Relaxed structures: NiAl(110) on ZrO2(210) (polar orthorhombic hafnia structure)

The metal film is strained to fit the substrate, and the learned potential PET-MAD placed it. DFT then relaxed the substrate's upper half and the film's two nearest planes, with the rest of the film rigid.

The substrate's slab alone (64 O and 32 Zr atoms), relaxed in r2SCAN+rVV10:
96
Lattice="0 5.0843 0 -22.8257 0 0 0 0 28.0453" pbc="T T F"
O -12.553 0.905 5.537
O -1.14 0.905 5.537
O -18.388 1.186 5.5
O -6.975 1.186 5.5
Zr -16.84 0.148 6.143
Zr -5.427 0.148 6.143
O -15.247 1.357 6.307
O -3.834 1.357 6.307
Zr -22.603 2.089 6.309
Zr -11.19 2.089 6.309
O -20.995 0.937 6.485
O -9.582 0.937 6.485
O -15.121 3.948 6.546
O -3.708 3.948 6.546
O -20.943 3.463 6.622
O -9.53 3.463 6.622
Zr -19.296 2.297 6.917
Zr -7.883 2.297 6.917
O -17.606 3.498 6.891
O -6.193 3.498 6.891
Zr -13.618 0.109 7.046
Zr -2.205 0.109 7.046
O -12.331 3.475 7.254
O -0.918 3.475 7.254
O -17.158 0.954 7.963
O -11.688 0.999 8.043
O -5.745 0.954 7.963
O -0.275 0.999 8.043
Zr -15.754 2.63 7.973
Zr -4.341 2.63 7.973
Zr -21.24 4.919 8.22
Zr -9.827 4.919 8.22
O -19.659 1.211 8.626
O -8.247 1.211 8.626
O -14.245 1.285 8.72
O -2.832 1.285 8.72
O -19.556 3.771 8.846
O -8.144 3.771 8.846
O -14.178 3.809 9.026
O -2.765 3.809 9.026
Zr -12.496 2.549 9.271
Zr -1.084 2.549 9.271
O -22.022 3.28 9.332
O -10.61 3.28 9.332
Zr -18.053 0.007 9.559
Zr -6.64 0.007 9.559
O -16.92 3.253 9.575
O -5.507 3.253 9.575
O -21.51 0.754 10.287
O -10.098 0.754 10.287
Zr -20.319 2.48 10.34
Zr -8.906 2.48 10.34
Zr -14.397 0.078 10.595
Zr -2.984 0.078 10.595
O -16.315 0.753 10.562
O -4.902 0.753 10.562
O -12.746 1.314 10.899
O -1.333 1.314 10.899
O -18.791 1.206 11.067
O -7.379 1.206 11.067
O -12.689 3.873 11.183
O -1.276 3.873 11.183
O -18.69 3.732 11.284
O -7.277 3.732 11.284
Zr -17.088 2.395 11.679
Zr -5.676 2.395 11.679
O -15.237 3.588 11.843
O -3.824 3.588 11.843
O -21.192 3.515 11.924
O -9.779 3.515 11.924
Zr -22.594 0.106 11.955
Zr -11.181 0.106 11.955
O -14.615 0.995 12.627
O -3.202 0.995 12.627
Zr -13.322 2.693 12.857
Zr -1.909 2.693 12.857
O -20.745 0.975 12.969
O -9.332 0.975 12.969
Zr -19.041 4.842 12.971
Zr -7.628 4.842 12.971
O -17.407 0.941 13.276
O -5.994 0.941 13.276
O -11.82 1.435 13.368
O -0.407 1.435 13.368
O -17.341 3.501 13.414
O -5.928 3.501 13.414
O -11.677 3.927 13.601
O -0.264 3.927 13.601
Zr -15.742 4.671 13.564
Zr -4.329 4.671 13.564
Zr -21.502 2.708 13.743
Zr -10.09 2.708 13.743
O -14.373 3.502 14.357
O -2.96 3.502 14.357
O -19.962 3.749 14.394
O -8.55 3.749 14.394

The strained film alone (40 Al and 40 Ni atoms), relaxed in r2SCAN+rVV10:
80
Lattice="0 5.0843 0 -22.8257 0 0 0 0 28.0453" pbc="T T F"
Al -22.137 0.189 16.553
Al -6.159 0.697 16.553
Al -13.006 1.206 16.553
Al -19.854 1.714 16.553
Al -3.876 2.223 16.553
Al -10.724 2.731 16.553
Al -17.572 3.239 16.553
Al -1.593 3.748 16.553
Al -8.441 4.256 16.553
Al -15.289 4.765 16.553
Ni -10.724 0.189 16.7
Ni -17.572 0.697 16.7
Ni -1.593 1.206 16.7
Ni -8.441 1.714 16.7
Ni -15.289 2.222 16.7
Ni -22.137 2.731 16.7
Ni -6.159 3.239 16.7
Ni -13.006 3.748 16.7
Ni -19.854 4.256 16.7
Ni -3.876 4.765 16.7
Ni -14.148 0.443 18.674
Al -2.735 0.443 18.65
Ni -20.995 0.951 18.674
Al -9.582 0.951 18.65
Al -16.43 1.459 18.65
Ni -5.017 1.46 18.674
Ni -11.865 1.968 18.674
Al -0.452 1.968 18.65
Ni -18.713 2.476 18.674
Al -7.3 2.476 18.65
Al -14.148 2.985 18.65
Ni -2.735 2.985 18.674
Al -20.995 3.493 18.65
Ni -9.582 3.493 18.674
Ni -16.43 4.002 18.674
Al -5.017 4.002 18.65
Al -11.865 4.51 18.65
Ni -0.452 4.51 18.674
Al -18.713 5.019 18.65
Ni -7.3 5.019 18.674
Al -22.136 0.188 20.695
Ni -10.723 0.188 20.695
Ni -17.571 0.696 20.695
Al -6.158 0.696 20.695
Al -13.006 1.205 20.695
Ni -1.593 1.205 20.695
Al -19.854 1.713 20.695
Ni -8.441 1.713 20.695
Ni -15.288 2.222 20.695
Al -3.875 2.222 20.695
Ni -22.136 2.73 20.695
Al -10.723 2.73 20.695
Al -17.571 3.238 20.695
Ni -6.158 3.238 20.695
Ni -13.006 3.747 20.695
Al -1.593 3.747 20.695
Ni -19.854 4.255 20.695
Al -8.441 4.255 20.695
Al -15.288 4.764 20.695
Ni -3.875 4.764 20.695
Ni -14.147 0.442 22.715
Al -2.734 0.442 22.715
Ni -20.995 0.951 22.715
Al -9.582 0.951 22.715
Al -16.43 1.459 22.715
Ni -5.017 1.459 22.715
Ni -11.864 1.967 22.715
Al -0.452 1.967 22.715
Ni -18.712 2.476 22.715
Al -7.299 2.476 22.715
Al -14.147 2.984 22.715
Ni -2.734 2.984 22.715
Al -20.995 3.493 22.715
Ni -9.582 3.493 22.715
Ni -16.43 4.001 22.715
Al -5.017 4.001 22.715
Al -11.864 4.51 22.715
Ni -0.452 4.51 22.715
Al -18.712 5.018 22.715
Ni -7.299 5.018 22.715
